Relaxed surfaces of Cr3MnAl2 (P4mm)

Miller indices refer to the conventional cell with roughly a = 3.0 Å, c = 8.7 Å. A slab's termination, or an adsorbate's site, needn't be the most stable one. Unless it was free, the lattice is the bulk crystal's, which may come from another functional.

A (001) slab (4 Al, 6 Cr and 2 Mn atoms, net moment 0.4 μB), relaxed in r2SCAN with the first 6 atoms held:
12
Lattice="3.0493 0 0 0 3.0493 0 0 0 30.3598" pbc="T T F"
Al 0 0 11.531
Mn 1.525 1.525 13.042
Cr 0 0 14.412
Al 1.525 1.525 15.947
Cr 0 0 17.478
Cr 1.525 1.525 18.798
Al 1.525 1.525 7.246
Cr 0 0 8.62
Cr 1.525 1.525 10.004
Al 0 0 20.337
Mn 1.525 1.525 21.852
Cr 0 0 23.232

A (110) slab (10 Al, 15 Cr and 5 Mn atoms, net moment 1.3 μB), relaxed in r2SCAN:
30
Lattice="4.3124 0 0 0 8.8074 0 0 0 22.9048" pbc="T T F"
Al 2.156 1.622 7.048
Al 0 5.976 7.039
Cr 0 0.04 7.145
Cr 2.156 4.441 7.143
Mn 2.156 7.557 7.091
Cr 0 3.162 7.155
Cr 2.156 0.076 9.289
Al 0 1.618 9.282
Cr 2.156 3.148 9.296
Cr 0 4.467 9.3
Al 2.156 5.999 9.262
Mn 0 7.507 9.266
Cr 0 0.088 11.452
Al 2.156 1.616 11.452
Cr 0 3.137 11.452
Cr 2.156 4.482 11.452
Al 0 6.008 11.452
Mn 2.156 7.502 11.452
Cr 2.156 0.076 13.616
Al 0 1.618 13.623
Cr 2.156 3.148 13.609
Cr 0 4.467 13.604
Al 2.156 5.999 13.643
Mn 0 7.507 13.639
Cr 0 3.162 15.749
Cr 0 0.04 15.76
Cr 2.156 4.441 15.762
Mn 2.156 7.557 15.814
Al 2.156 1.622 15.857
Al 0 5.976 15.865

A (103) slab (10 Al, 15 Cr and 5 Mn atoms, net moment 1 μB), relaxed in r2SCAN with the first 6 atoms held:
30
Lattice="3.0493 0 0 0 12.6987 0 0 0 22.8463" pbc="T T F"
Cr 1.525 1.997 11.37
Al 0 4.164 11.422
Cr 0 8.359 11.383
Al 1.525 10.522 11.431
Mn 1.525 6.31 11.453
Cr 0 12.682 11.476
Cr 0 0.002 7.128
Cr 1.525 6.39 7.083
Al 1.525 2.198 7.154
Cr 0 4.398 7.241
Al 0 8.556 7.16
Mn 1.525 10.686 7.197
Cr 1.525 4.181 9.241
Al 1.525 0.014 9.293
Al 0 6.368 9.262
Cr 0 10.541 9.256
Cr 0 2.186 9.404
Mn 1.525 8.531 9.396
Cr 1.525 12.473 13.429
Cr 0 6.121 13.455
Al 0 1.922 13.577
Mn 1.525 4.077 13.593
Al 1.525 8.313 13.578
Cr 0 10.49 13.606
Cr 0 3.908 15.645
Cr 1.525 10.286 15.602
Al 1.525 6.117 15.719
Cr 0 8.296 15.743
Al 0 12.481 15.661
Mn 1.525 1.877 15.764

A (102) slab (10 Al, 15 Cr and 5 Mn atoms, net moment 1.3 μB), relaxed in r2SCAN with the first 12 atoms held:
30
Lattice="3.0493 0 0 0 10.7128 0 0 0 26.3129" pbc="T T F"
Mn 1.525 5.31 10.882
Al 0 3.199 11.275
Cr 1.525 1.065 11.652
Cr 0 9.825 12.154
Al 1.525 7.698 12.536
Cr 0 5.568 12.916
Mn 1.525 3.574 13.389
Al 0 1.463 13.782
Cr 1.525 10.042 14.159
Cr 0 8.089 14.661
Al 1.525 5.962 15.043
Cr 0 3.832 15.423
Cr 0 2.715 7.065
Al 1.525 0.516 7.471
Cr 0 9.041 7.869
Mn 1.525 7.054 8.35
Al 0 4.926 8.741
Cr 1.525 2.826 9.126
Cr 0 0.887 9.687
Al 1.525 9.445 10.001
Cr 0 7.297 10.391
Mn 1.525 1.809 15.93
Al 0 10.397 16.341
Cr 1.525 8.256 16.615
Cr 0 6.327 17.185
Al 1.525 4.236 17.582
Cr 0 2.033 17.968
Mn 1.525 0.043 18.499
Al 0 8.65 18.808
Cr 1.525 6.455 19.226
